Relaxed structures from a DFT study of an adlayer of atomic Ir on Si-terminated IrSi(011) (axes b < a < c)

They can include metastable forms and reference structures, such as a clean host or a free molecule. Learned potentials proposed many of the starting structures, and made any amorphous part.

A slab (Ir76Si48), relaxed in rev-vdW-DF2 with the first 48 atoms held:
124
Lattice="13.176 0 0 -5.5698 11.9409 0 0 0 25" pbc="T T F"
Si 6.923 2.416 6
Si -0.296 2.818 6
Si 2.237 5.401 6
Si 8.194 5.803 6
Si -2.449 8.386 6
Si 3.507 8.788 6
Si 6.04 11.371 6
Si -1.179 11.774 6
Ir 0.398 0.6 6.788
Ir 4.62 2.107 6.788
Ir 8.888 3.585 6.788
Ir -0.066 5.092 6.788
Ir 4.201 6.571 6.788
Ir 8.423 8.078 6.788
Ir -0.485 9.556 6.788
Ir 3.737 11.063 6.788
Ir 6.696 0.194 7.05
Ir 10.963 1.672 7.05
Ir 2.009 3.179 7.05
Ir 6.277 4.657 7.05
Ir -2.677 6.164 7.05
Ir 1.59 7.643 7.05
Ir 5.812 9.15 7.05
Ir -3.096 10.628 7.05
Si 2.703 0.961 7.837
Si 8.66 1.364 7.837
Si 11.193 3.947 7.837
Si 3.973 4.349 7.837
Si 6.506 6.932 7.837
Si -0.713 7.334 7.837
Si 1.82 9.917 7.837
Si 7.777 10.319 7.837
Si 12.434 0.724 8.916
Si 5.215 1.126 8.916
Si 7.747 3.709 8.916
Si 0.528 4.111 8.916
Si 3.061 6.694 8.916
Si 9.018 7.096 8.916
Si -1.625 9.68 8.916
Si 4.331 10.082 8.916
Ir 10.131 0.415 9.704
Ir 1.222 1.894 9.704
Ir 5.444 3.401 9.704
Ir 9.712 4.879 9.704
Ir 0.758 6.386 9.704
Ir 5.025 7.864 9.704
Ir -3.929 9.371 9.704
Ir 0.339 10.849 9.704
Ir 3.318 0 10.005
Ir 7.519 1.521 9.994
Ir -1.357 2.977 9.995
Ir 2.839 4.493 9.994
Ir 7.121 5.971 10.006
Ir -1.854 7.492 9.994
Ir 2.446 8.947 9.995
Ir 6.642 10.464 9.994
Si 9.538 2.643 10.682
Si -1.191 5.284 10.669
Si 0.165 8.614 10.682
Si 2.612 11.255 10.669
Si 3.476 2.293 10.762
Si 4.843 5.625 10.755
Si 7.279 8.263 10.762
Si -4.53 11.596 10.755
Si 0.061 1.92 11.803
Si 5.979 2.369 11.795
Si 8.508 4.911 11.812
Si 1.314 5.333 11.815
Si 3.864 7.89 11.803
Si -3.394 8.339 11.795
Si -0.865 10.882 11.812
Si 5.118 11.303 11.815
Ir 6.669 0.083 12.521
Ir 10.895 1.654 12.543
Ir -2.704 6.053 12.521
Ir 1.522 7.624 12.543
Ir 2.018 3.112 12.628
Ir 6.226 4.662 12.647
Ir 5.821 9.082 12.628
Ir -3.147 10.632 12.647
Ir 4.105 1.153 12.737
Ir 8.255 2.658 12.68
Ir -0.603 4.149 12.66
Ir 7.908 7.123 12.737
Ir -1.118 8.629 12.68
Ir 3.2 10.12 12.66
Ir 3.54 5.676 12.76
Ir 7.343 11.647 12.761
Si 8.894 0.49 13.593
Si 10.3 3.795 13.619
Si -0.479 6.461 13.593
Si 0.927 9.765 13.619
Si 1.916 0.802 13.83
Si 4.173 3.553 13.773
Si 5.719 6.773 13.83
Si 7.976 9.524 13.773
Ir 6.136 2.173 14.346
Ir -3.238 8.144 14.346
Ir -0.121 2.037 14.366
Ir 3.682 8.007 14.366
Ir 0.306 4.672 15.106
Ir 9.626 5.614 15.085
Ir 4.109 10.642 15.106
Ir 0.253 11.584 15.085
Ir 10.57 1.247 15.196
Ir 6.816 4.684 15.24
Ir 1.197 7.217 15.196
Ir -2.557 10.655 15.24
Ir 8.662 3.088 15.349
Ir -0.711 9.058 15.348
Ir 2.182 3.02 15.415
Ir 2.914 5.452 15.359
Ir 5.985 8.991 15.415
Ir 6.718 11.422 15.36
Ir 3.851 1.103 15.533
Ir 7.654 7.074 15.533
Ir 8.033 0.613 15.781
Ir 11.218 3.7 15.792
Ir -1.339 6.584 15.781
Ir 1.845 9.671 15.791
Ir 1.35 0.472 16.094
Ir 4.652 3.667 16.053
Ir 5.154 6.442 16.094
Ir 8.455 9.637 16.053

A slab (Ir76Si48), relaxed in rev-vdW-DF2 with the first 48 atoms held:
124
Lattice="13.176 0 0 -5.5698 11.9409 0 0 0 25" pbc="T T F"
Si 6.923 2.416 6
Si -0.296 2.818 6
Si 2.237 5.401 6
Si 8.194 5.803 6
Si -2.449 8.386 6
Si 3.507 8.788 6
Si 6.04 11.371 6
Si -1.179 11.774 6
Ir 0.398 0.6 6.788
Ir 4.62 2.107 6.788
Ir 8.888 3.585 6.788
Ir -0.066 5.092 6.788
Ir 4.201 6.571 6.788
Ir 8.423 8.078 6.788
Ir -0.485 9.556 6.788
Ir 3.737 11.063 6.788
Ir 6.696 0.194 7.05
Ir 10.963 1.672 7.05
Ir 2.009 3.179 7.05
Ir 6.277 4.657 7.05
Ir -2.677 6.164 7.05
Ir 1.59 7.643 7.05
Ir 5.812 9.15 7.05
Ir -3.096 10.628 7.05
Si 2.703 0.961 7.837
Si 8.66 1.364 7.837
Si 11.193 3.947 7.837
Si 3.973 4.349 7.837
Si 6.506 6.932 7.837
Si -0.713 7.334 7.837
Si 1.82 9.917 7.837
Si 7.777 10.319 7.837
Si 12.434 0.724 8.916
Si 5.215 1.126 8.916
Si 7.747 3.709 8.916
Si 0.528 4.111 8.916
Si 3.061 6.694 8.916
Si 9.018 7.096 8.916
Si -1.625 9.68 8.916
Si 4.331 10.082 8.916
Ir 10.131 0.415 9.704
Ir 1.222 1.894 9.704
Ir 5.444 3.401 9.704
Ir 9.712 4.879 9.704
Ir 0.758 6.386 9.704
Ir 5.025 7.864 9.704
Ir -3.929 9.371 9.704
Ir 0.339 10.849 9.704
Ir 7.105 5.946 9.929
Ir -2.262 11.921 9.887
Ir 7.537 1.547 9.992
Ir -1.368 2.997 9.998
Ir 2.837 4.491 10.003
Ir -1.843 7.501 10.022
Ir 2.444 8.958 10.024
Ir 6.647 10.448 10.011
Si 4.847 5.635 10.681
Si 0.2 8.599 10.724
Si 2.619 11.268 10.739
Si -4.522 11.603 10.681
Si 3.521 2.219 10.78
Si 9.554 2.655 10.772
Si -1.222 5.3 10.786
Si 7.354 8.192 10.833
Si 0.041 1.973 11.817
Si 5.943 2.43 11.839
Si 8.51 5.051 11.775
Si 1.293 5.408 11.81
Si 3.872 7.96 11.826
Si -3.362 8.432 11.847
Si -0.784 10.985 11.81
Si 5.112 11.326 11.787
Ir 2.025 3.124 12.542
Ir 5.835 9.096 12.55
Ir -3.063 10.743 12.498
Ir 6.74 0.216 12.553
Ir 10.935 1.719 12.649
Ir 6.213 4.747 12.586
Ir 8.175 2.723 12.664
Ir 3.565 5.715 12.676
Ir -2.705 6.212 12.688
Ir -1.077 8.697 12.67
Ir 3.196 10.097 12.736
Ir 7.426 11.671 12.72
Ir -0.601 4.171 12.756
Ir 1.584 7.666 12.841
Ir 4.147 1.255 12.98
Ir 8.008 7.42 13.077
Si 0.899 9.942 13.577
Si 1.799 0.881 13.664
Si 4.168 3.591 13.743
Si 5.645 6.853 13.673
Si 8.78 0.663 13.796
Si -0.621 6.567 13.825
Si 10.444 3.78 13.877
Si 8.436 9.644 13.892
Ir 8.368 4.971 14.244
Ir 5.16 11.33 14.274
Ir 1.346 5.315 14.38
Ir -1.694 11.216 14.881
Ir -0.381 1.014 15.045
Ir 3.41 6.959 15.035
Ir 6.13 0.81 15.101
Ir 5.367 8.823 15.087
Ir 1.605 2.783 15.16
Ir 6.005 3.982 15.194
Ir 9.907 6.861 15.277
Ir -1.267 8.592 15.299
Ir 8.002 2.556 15.41
Ir 3.001 9.547 15.402
Ir 10.466 1.861 15.523
Ir -0.775 3.58 15.499
Ir 1.121 7.806 15.601
Ir 4.04 1.999 15.665
Ir 3.47 4.506 15.839
Ir 7.652 7.843 15.782
Ir 0.551 10.34 15.813
Ir 7.297 10.466 15.795
Ir 1.829 0.162 15.929
Ir 8.414 0.059 16.005
Ir 5.654 6.294 15.98
Ir -3.508 9.433 15.962
Ir 10.059 4.434 16.129
Ir -0.944 6.074 16.067

A slab (Ir76Si48), relaxed in rev-vdW-DF2 with the first 48 atoms held:
124
Lattice="13.176 0 0 -5.5698 11.9409 0 0 0 25" pbc="T T F"
Si 6.923 2.416 6
Si -0.296 2.818 6
Si 2.237 5.401 6
Si 8.194 5.803 6
Si -2.449 8.386 6
Si 3.507 8.788 6
Si 6.04 11.371 6
Si -1.179 11.774 6
Ir 0.398 0.6 6.788
Ir 4.62 2.107 6.788
Ir 8.888 3.585 6.788
Ir -0.066 5.092 6.788
Ir 4.201 6.571 6.788
Ir 8.423 8.078 6.788
Ir -0.485 9.556 6.788
Ir 3.737 11.063 6.788
Ir 6.696 0.194 7.05
Ir 10.963 1.672 7.05
Ir 2.009 3.179 7.05
Ir 6.277 4.657 7.05
Ir -2.677 6.164 7.05
Ir 1.59 7.643 7.05
Ir 5.812 9.15 7.05
Ir -3.096 10.628 7.05
Si 2.703 0.961 7.837
Si 8.66 1.364 7.837
Si 11.193 3.947 7.837
Si 3.973 4.349 7.837
Si 6.506 6.932 7.837
Si -0.713 7.334 7.837
Si 1.82 9.917 7.837
Si 7.777 10.319 7.837
Si 12.434 0.724 8.916
Si 5.215 1.126 8.916
Si 7.747 3.709 8.916
Si 0.528 4.111 8.916
Si 3.061 6.694 8.916
Si 9.018 7.096 8.916
Si -1.625 9.68 8.916
Si 4.331 10.082 8.916
Ir 10.131 0.415 9.704
Ir 1.222 1.894 9.704
Ir 5.444 3.401 9.704
Ir 9.712 4.879 9.704
Ir 0.758 6.386 9.704
Ir 5.025 7.864 9.704
Ir -3.929 9.371 9.704
Ir 0.339 10.849 9.704
Ir 7.106 5.945 9.888
Ir -2.267 11.915 9.887
Ir 7.529 1.541 9.993
Ir -1.364 2.986 10.004
Ir 2.837 4.473 10.007
Ir -1.844 7.512 9.993
Ir 2.439 8.957 10.002
Ir 6.64 10.444 10.007
Si 9.562 2.637 10.723
Si -1.203 5.299 10.745
Si 4.839 5.632 10.678
Si 0.19 8.608 10.723
Si 2.6 11.268 10.745
Si -4.533 11.602 10.678
Si 3.542 2.202 10.818
Si 7.345 8.173 10.817
Si 0.038 1.949 11.816
Si 8.551 5.041 11.811
Si 1.287 5.347 11.788
Si 3.841 7.92 11.816
Si -0.822 11.012 11.812
Si 5.09 11.319 11.788
Si 5.958 2.45 11.862
Si -3.415 8.421 11.862
Ir 2.009 3.078 12.523
Ir 6.275 4.768 12.492
Ir 5.813 9.049 12.524
Ir -3.098 10.739 12.492
Ir 6.706 0.227 12.562
Ir 8.25 2.733 12.65
Ir -2.666 6.197 12.561
Ir 10.929 1.685 12.747
Ir -0.641 4.098 12.715
Ir 3.581 5.677 12.713
Ir 1.557 7.656 12.744
Ir -1.123 8.704 12.651
Ir 3.163 10.07 12.717
Ir 7.384 11.648 12.713
Ir 4.163 1.339 13.099
Ir 7.966 7.308 13.097
Si 10.241 3.952 13.574
Si 0.87 9.922 13.576
Si 1.772 0.842 13.68
Si 5.574 6.813 13.679
Si 8.737 0.629 13.791
Si -0.636 6.6 13.792
Si 4.507 3.651 13.863
Si 8.307 9.621 13.864
Ir 1.291 5.299 14.27
Ir 5.095 11.268 14.27
Ir 7.561 5.185 14.905
Ir -1.813 11.154 14.905
Ir 3.304 6.926 15.049
Ir 5.968 0.836 15.127
Ir 12.678 0.955 15.05
Ir 1.442 2.793 15.055
Ir 9.771 6.806 15.126
Ir 5.244 8.762 15.056
Ir 7.987 2.576 15.278
Ir -1.386 8.546 15.279
Ir -0.922 3.527 15.399
Ir 2.88 9.497 15.402
Ir 10.368 1.777 15.59
Ir 0.994 7.746 15.593
Ir 3.704 1.805 15.741
Ir 7.507 7.776 15.74
Ir 9.818 4.348 15.796
Ir 3.339 4.42 15.814
Ir 0.444 10.319 15.798
Ir 7.142 10.39 15.816
Ir 5.725 3.414 15.91
Ir -3.648 9.385 15.908
Ir 8.252 0.018 15.963
Ir 1.671 0.087 15.961
Ir -1.123 5.988 15.964
Ir 5.474 6.058 15.96

A slab (Ir78Si48), relaxed in rev-vdW-DF2 with the first 48 atoms held:
126
Lattice="13.176 0 0 -5.5698 11.9409 0 0 0 25" pbc="T T F"
Si 6.923 2.416 6
Si -0.296 2.818 6
Si 2.237 5.401 6
Si 8.194 5.803 6
Si -2.449 8.386 6
Si 3.507 8.788 6
Si 6.04 11.371 6
Si -1.179 11.774 6
Ir 0.398 0.6 6.788
Ir 4.62 2.107 6.788
Ir 8.888 3.585 6.788
Ir -0.066 5.092 6.788
Ir 4.201 6.571 6.788
Ir 8.423 8.078 6.788
Ir -0.485 9.556 6.788
Ir 3.737 11.063 6.788
Ir 6.696 0.194 7.05
Ir 10.963 1.672 7.05
Ir 2.009 3.179 7.05
Ir 6.277 4.657 7.05
Ir -2.677 6.164 7.05
Ir 1.59 7.643 7.05
Ir 5.812 9.15 7.05
Ir -3.096 10.628 7.05
Si 2.703 0.961 7.837
Si 8.66 1.364 7.837
Si 11.193 3.947 7.837
Si 3.973 4.349 7.837
Si 6.506 6.932 7.837
Si -0.713 7.334 7.837
Si 1.82 9.917 7.837
Si 7.777 10.319 7.837
Si 12.434 0.724 8.916
Si 5.215 1.126 8.916
Si 7.747 3.709 8.916
Si 0.528 4.111 8.916
Si 3.061 6.694 8.916
Si 9.018 7.096 8.916
Si -1.625 9.68 8.916
Si 4.331 10.082 8.916
Ir 10.131 0.415 9.704
Ir 1.222 1.894 9.704
Ir 5.444 3.401 9.704
Ir 9.712 4.879 9.704
Ir 0.758 6.386 9.704
Ir 5.025 7.864 9.704
Ir -3.929 9.371 9.704
Ir 0.339 10.849 9.704
Ir 7.53 1.532 9.912
Ir 7.1 5.942 9.946
Ir -1.843 7.502 9.912
Ir -2.273 11.913 9.946
Ir -1.368 3.005 10.028
Ir 2.866 4.502 10.019
Ir 2.435 8.976 10.028
Ir 6.669 10.473 10.019
Si -1.233 5.339 10.727
Si 2.57 11.309 10.727
Si 3.532 2.247 10.817
Si 9.491 2.662 10.784
Si 4.869 5.62 10.805
Si 7.335 8.217 10.817
Si 0.118 8.633 10.784
Si -4.504 11.59 10.805
Si 0.112 2.008 11.812
Si 8.584 5.062 11.753
Si 1.335 5.374 11.818
Si 3.915 7.978 11.812
Si -0.789 11.032 11.753
Si 5.138 11.345 11.818
Si 6.07 2.589 11.86
Si -3.303 8.56 11.86
Ir 6.788 0.384 12.58
Ir 10.896 1.656 12.571
Ir -2.585 6.355 12.58
Ir 1.523 7.627 12.571
Ir 2.082 3.234 12.657
Ir -0.621 4.175 12.679
Ir 5.885 9.204 12.657
Ir 3.182 10.146 12.679
Ir 8.262 2.811 12.816
Ir 6.324 4.877 12.759
Ir 3.61 5.774 12.827
Ir -1.11 8.781 12.815
Ir -3.049 10.847 12.759
Ir 7.412 11.744 12.827
Ir 4.252 1.424 12.933
Ir 8.055 7.394 12.933
Si 8.881 0.596 13.703
Si -0.492 6.566 13.703
Si 4.398 3.642 13.777
Si 8.201 9.613 13.777
Si 2.041 1.023 13.872
Si 5.844 6.994 13.872
Si 10.608 3.625 13.973
Si 1.235 9.596 13.973
Ir 8.792 5.049 14.148
Ir -0.581 11.019 14.148
Ir -0.042 2.092 14.383
Ir 3.761 8.062 14.384
Ir 11.03 0.48 15.011
Ir 1.658 6.451 15.01
Ir -0.313 4.644 15.24
Ir 3.49 10.614 15.24
Ir 6.651 2.076 15.262
Ir 2.1 3.844 15.279
Ir -2.722 8.047 15.262
Ir 5.903 9.815 15.279
Ir 6.399 4.865 15.49
Ir -2.973 10.836 15.49
Ir 3.958 5.621 15.622
Ir 7.762 11.592 15.621
Ir 4.486 3.155 16.049
Ir 8.289 9.125 16.049
Ir 4.534 0.622 16.076
Ir 8.83 1.192 16.056
Ir 2.104 1.461 16.127
Ir 10.984 2.829 16.076
Ir 10.567 5.392 16.109
Ir 8.337 6.593 16.076
Ir -0.543 7.162 16.056
Ir 5.907 7.432 16.127
Ir 1.611 8.799 16.076
Ir 1.194 11.362 16.109
Ir 8.518 3.743 16.386
Ir -0.854 9.713 16.386

A slab (Ir78Si48), relaxed in rev-vdW-DF2 with the first 48 atoms held:
126
Lattice="13.176 0 0 -5.5698 11.9409 0 0 0 25" pbc="T T F"
Si 6.923 2.416 6
Si -0.296 2.818 6
Si 2.237 5.401 6
Si 8.194 5.803 6
Si -2.449 8.386 6
Si 3.507 8.788 6
Si 6.04 11.371 6
Si -1.179 11.774 6
Ir 0.398 0.6 6.788
Ir 4.62 2.107 6.788
Ir 8.888 3.585 6.788
Ir -0.066 5.092 6.788
Ir 4.201 6.571 6.788
Ir 8.423 8.078 6.788
Ir -0.485 9.556 6.788
Ir 3.737 11.063 6.788
Ir 6.696 0.194 7.05
Ir 10.963 1.672 7.05
Ir 2.009 3.179 7.05
Ir 6.277 4.657 7.05
Ir -2.677 6.164 7.05
Ir 1.59 7.643 7.05
Ir 5.812 9.15 7.05
Ir -3.096 10.628 7.05
Si 2.703 0.961 7.837
Si 8.66 1.364 7.837
Si 11.193 3.947 7.837
Si 3.973 4.349 7.837
Si 6.506 6.932 7.837
Si -0.713 7.334 7.837
Si 1.82 9.917 7.837
Si 7.777 10.319 7.837
Si 12.434 0.724 8.916
Si 5.215 1.126 8.916
Si 7.747 3.709 8.916
Si 0.528 4.111 8.916
Si 3.061 6.694 8.916
Si 9.018 7.096 8.916
Si -1.625 9.68 8.916
Si 4.331 10.082 8.916
Ir 10.131 0.415 9.704
Ir 1.222 1.894 9.704
Ir 5.444 3.401 9.704
Ir 9.712 4.879 9.704
Ir 0.758 6.386 9.704
Ir 5.025 7.864 9.704
Ir -3.929 9.371 9.704
Ir 0.339 10.849 9.704
Ir 2.864 4.504 9.922
Ir 6.659 10.475 9.93
Ir -1.363 3.01 10.014
Ir 7.102 5.958 9.963
Ir 2.458 8.982 9.994
Ir -2.275 11.923 9.975
Ir 7.552 1.558 10.067
Ir -1.822 7.516 10.071
Si 3.538 2.272 10.707
Si 7.322 8.254 10.748
Si 9.569 2.644 10.82
Si -1.208 5.309 10.821
Si 0.241 8.599 10.769
Si 2.59 11.287 10.804
Si 4.837 5.604 10.869
Si -4.545 11.556 10.866
Si 1.405 5.416 11.703
Si 0.059 1.967 11.817
Si 6.029 2.542 11.822
Si 8.623 5.046 11.842
Si 3.946 7.97 11.826
Si -3.357 8.463 11.809
Si -0.776 11.002 11.839
Si 5.141 11.404 11.765
Ir 2.087 3.174 12.422
Ir 5.956 9.228 12.55
Ir 6.745 0.218 12.716
Ir 11.01 1.713 12.729
Ir 6.399 4.858 12.711
Ir 1.671 7.677 12.695
Ir -1.045 8.719 12.717
Ir 3.226 10.049 12.717
Ir -3.028 10.711 12.739
Ir 4.122 1.222 12.768
Ir -0.62 4.074 12.751
Ir -2.591 6.185 12.757
Ir 7.977 7.23 12.8
Ir 8.308 2.769 12.859
Ir 7.498 11.811 13.005
Ir 3.811 5.918 13.055
Si 1.816 1.089 13.741
Si 1.005 9.878 13.72
Si 10.348 3.869 13.807
Si 5.666 7.198 13.817
Ir 1.288 5.359 14.049
Si 7.881 9.612 13.982
Si -0.628 6.782 14.147
Ir 5.901 2.716 14.244
Si 3.591 3.52 14.172
Ir 5.004 11.366 14.192
Si 8.533 0.759 14.322
Ir -3.289 8.388 14.334
Ir -1.128 9.843 15.08
Ir 5.554 0.252 15.174
Ir 12.026 1.443 15.229
Ir 8.11 3.935 15.205
Ir 9.906 5.827 15.307
Ir 7.324 6.285 15.346
Ir 4.969 5.033 15.435
Ir 2.888 6.935 15.447
Ir 3.569 9.439 15.351
Ir -0.25 3.864 15.508
Ir 3.067 0.025 15.591
Ir -5.209 11.345 15.759
Ir 1.31 1.913 15.889
Ir 1.119 8.832 15.863
Ir 4.075 2.297 16.107
Ir 10.464 3.268 16.073
Ir 2.354 4.317 16.142
Ir 5.292 7.723 16.085
Ir 7.701 8.675 16.145
Ir -1.591 7.548 16.194
Ir 2.053 11.219 16.224
Ir 9.799 0.728 16.336
Ir 7.297 1.814 16.253
Ir 0.577 6.272 16.338
Ir 5.71 10.336 16.392
Ir -3.232 9.737 16.54

A slab (Ir78Si48), relaxed in rev-vdW-DF2 with the first 48 atoms held:
126
Lattice="13.176 0 0 -5.5698 11.9409 0 0 0 25" pbc="T T F"
Si 6.923 2.416 6
Si -0.296 2.818 6
Si 2.237 5.401 6
Si 8.194 5.803 6
Si -2.449 8.386 6
Si 3.507 8.788 6
Si 6.04 11.371 6
Si -1.179 11.774 6
Ir 0.398 0.6 6.788
Ir 4.62 2.107 6.788
Ir 8.888 3.585 6.788
Ir -0.066 5.092 6.788
Ir 4.201 6.571 6.788
Ir 8.423 8.078 6.788
Ir -0.485 9.556 6.788
Ir 3.737 11.063 6.788
Ir 6.696 0.194 7.05
Ir 10.963 1.672 7.05
Ir 2.009 3.179 7.05
Ir 6.277 4.657 7.05
Ir -2.677 6.164 7.05
Ir 1.59 7.643 7.05
Ir 5.812 9.15 7.05
Ir -3.096 10.628 7.05
Si 2.703 0.961 7.837
Si 8.66 1.364 7.837
Si 11.193 3.947 7.837
Si 3.973 4.349 7.837
Si 6.506 6.932 7.837
Si -0.713 7.334 7.837
Si 1.82 9.917 7.837
Si 7.777 10.319 7.837
Si 12.434 0.724 8.916
Si 5.215 1.126 8.916
Si 7.747 3.709 8.916
Si 0.528 4.111 8.916
Si 3.061 6.694 8.916
Si 9.018 7.096 8.916
Si -1.625 9.68 8.916
Si 4.331 10.082 8.916
Ir 10.131 0.415 9.704
Ir 1.222 1.894 9.704
Ir 5.444 3.401 9.704
Ir 9.712 4.879 9.704
Ir 0.758 6.386 9.704
Ir 5.025 7.864 9.704
Ir -3.929 9.371 9.704
Ir 0.339 10.849 9.704
Ir 6.664 10.495 9.914
Ir -2.266 11.925 9.929
Ir 7.539 1.553 9.994
Ir -1.354 2.994 10.012
Ir 2.843 4.474 9.995
Ir 7.114 5.975 9.995
Ir -1.827 7.486 9.963
Ir 2.422 8.956 10.041
Si -1.181 5.292 10.749
Si 7.325 8.284 10.655
Si 2.591 11.28 10.711
Si 9.535 2.666 10.753
Si 4.821 5.617 10.825
Si -4.493 11.589 10.794
Si 3.515 2.237 10.877
Si 0.136 8.616 10.855
Si -3.269 8.451 11.744
Si 0.103 1.951 11.815
Si 6.048 2.52 11.843
Si 8.581 4.957 11.845
Si 1.319 5.405 11.807
Si 3.82 7.934 11.812
Si -0.762 11.067 11.828
Si 5.144 11.392 11.808
Ir 5.843 9.11 12.309
Ir 6.77 0.246 12.58
Ir 10.908 1.747 12.612
Ir -2.596 6.196 12.578
Ir 7.917 7.111 12.649
Ir -0.595 4.131 12.73
Ir 6.229 4.796 12.668
Ir 3.235 10.217 12.738
Ir -2.97 10.838 12.666
Ir 7.344 11.598 12.73
Ir 8.286 2.797 12.793
Ir 2.075 3.161 12.774
Ir 3.488 5.783 12.815
Ir 1.564 7.752 12.81
Ir -1.019 8.852 12.938
Ir 4.311 1.395 13.065
Si 9.029 0.565 13.62
Si 4.3 3.745 13.763
Si 0.99 9.984 13.764
Si 2.079 0.817 13.898
Si 10.377 3.996 13.883
Si -0.719 6.724 13.978
Si 7.499 9.497 13.97
Si 5.976 6.913 14.062
Ir -3.482 8.598 14.126
Ir -0.054 1.771 14.308
Ir 1.157 5.356 14.315
Ir 3.979 8.138 14.265
Ir 6.357 2.458 14.719
Ir 9.079 6.084 14.843
Ir 0.155 11.842 15.136
Ir 4.199 10.697 15.228
Ir 10.627 1.443 15.284
Ir -2.313 10.657 15.393
Ir 6.701 11.33 15.388
Ir 8.752 3.404 15.519
Ir -0.981 3.81 15.533
Ir 6.61 5.096 15.477
Ir 1.796 3.089 15.63
Ir 1.799 7.635 15.635
Ir 8.102 0.817 15.743
Ir 3.672 1.321 15.692
Ir -0.506 8.896 15.69
Ir 6.049 8.771 15.793
Ir 4.376 3.885 16.035
Ir 1.828 10.133 16.011
Ir 1.349 0.317 16.119
Ir 8.53 9.574 16.208
Ir -0.555 6.304 16.256
Ir 4.603 6.527 16.27
Ir -2.798 7.603 16.413
Ir 2.317 5.37 16.536
Ir 10.356 5.035 16.742
Ir 7.722 7.092 16.732

A slab (Ir80Si48), relaxed in rev-vdW-DF2 with the first 48 atoms held:
128
Lattice="13.176 0 0 -5.5698 11.9409 0 0 0 25" pbc="T T F"
Si 6.923 2.416 6
Si -0.296 2.818 6
Si 2.237 5.401 6
Si 8.194 5.803 6
Si -2.449 8.386 6
Si 3.507 8.788 6
Si 6.04 11.371 6
Si -1.179 11.774 6
Ir 0.398 0.6 6.788
Ir 4.62 2.107 6.788
Ir 8.888 3.585 6.788
Ir -0.066 5.092 6.788
Ir 4.201 6.571 6.788
Ir 8.423 8.078 6.788
Ir -0.485 9.556 6.788
Ir 3.737 11.063 6.788
Ir 6.696 0.194 7.05
Ir 10.963 1.672 7.05
Ir 2.009 3.179 7.05
Ir 6.277 4.657 7.05
Ir -2.677 6.164 7.05
Ir 1.59 7.643 7.05
Ir 5.812 9.15 7.05
Ir -3.096 10.628 7.05
Si 2.703 0.961 7.837
Si 8.66 1.364 7.837
Si 11.193 3.947 7.837
Si 3.973 4.349 7.837
Si 6.506 6.932 7.837
Si -0.713 7.334 7.837
Si 1.82 9.917 7.837
Si 7.777 10.319 7.837
Si 12.434 0.724 8.916
Si 5.215 1.126 8.916
Si 7.747 3.709 8.916
Si 0.528 4.111 8.916
Si 3.061 6.694 8.916
Si 9.018 7.096 8.916
Si -1.625 9.68 8.916
Si 4.331 10.082 8.916
Ir 10.131 0.415 9.704
Ir 1.222 1.894 9.704
Ir 5.444 3.401 9.704
Ir 9.712 4.879 9.704
Ir 0.758 6.386 9.704
Ir 5.025 7.864 9.704
Ir -3.929 9.371 9.704
Ir 0.339 10.849 9.704
Ir 7.526 1.486 9.911
Ir -1.386 3.001 9.931
Ir -1.847 7.456 9.912
Ir 2.417 8.972 9.931
Ir 3.344 0.039 10.009
Ir 2.845 4.495 9.986
Ir 7.147 6.009 10.009
Ir 6.648 10.466 9.986
Si 3.507 2.31 10.816
Si 9.457 2.67 10.791
Si -1.186 5.255 10.801
Si 4.881 5.626 10.754
Si 7.31 8.281 10.816
Si 0.084 8.64 10.791
Si 2.618 11.226 10.8
Si -4.492 11.596 10.754
Si 0.068 2.046 11.76
Si 6.114 2.452 11.775
Si 1.276 5.356 11.81
Si 3.871 8.017 11.76
Si -3.259 8.422 11.775
Si 5.08 11.327 11.81
Si 8.668 5.027 11.868
Si -0.705 10.998 11.868
Ir 10.977 1.721 12.444
Ir 1.604 7.692 12.445
Ir 6.888 0.332 12.578
Ir 6.297 4.76 12.599
Ir -2.485 6.303 12.58
Ir -3.076 10.731 12.599
Ir 2.079 3.159 12.652
Ir 3.51 5.673 12.672
Ir 5.881 9.129 12.651
Ir 7.313 11.643 12.672
Ir 4.168 1.183 12.821
Ir 7.971 7.152 12.82
Ir -0.563 4.229 12.913
Ir 3.241 10.2 12.912
Ir 8.413 2.896 12.958
Ir -0.96 8.867 12.957
Si 2.061 0.725 13.939
Si 5.863 6.696 13.936
Si 4.026 3.797 14
Si 7.826 9.767 14.001
Si 10.62 3.385 14.122
Si 1.247 9.359 14.121
Ir 0.063 1.889 14.201
Ir 6.004 2.556 14.226
Ir 3.864 7.86 14.202
Ir -3.37 8.528 14.225
Si 8.404 0.743 14.36
Ir 1.246 5.75 14.356
Si -0.964 6.716 14.358
Ir 5.047 11.722 14.356
Ir 9.144 5.218 14.513
Ir -0.231 11.19 14.512
Ir 6.718 4.837 15.385
Ir -2.656 10.809 15.387
Ir 2.068 3.23 15.473
Ir 5.87 9.198 15.474
Ir 3.849 1.313 15.595
Ir -0.472 3.985 15.637
Ir 7.653 7.282 15.594
Ir 3.328 9.958 15.638
Ir 8.492 2.797 15.759
Ir -0.884 8.768 15.759
Ir 11.186 1.934 15.985
Ir 1.811 7.906 15.985
Ir 6.587 0.978 16.128
Ir -2.789 6.95 16.127
Ir 1.162 0.58 16.172
Ir 4.968 6.551 16.17
Ir 4.488 3.91 16.28
Ir 8.291 9.879 16.281
Ir 2.499 5.526 16.521
Ir 6.301 11.493 16.52
Ir 9.171 0.36 16.602
Ir 10.439 4.454 16.563
Ir -0.205 6.33 16.6
Ir 1.06 10.423 16.562
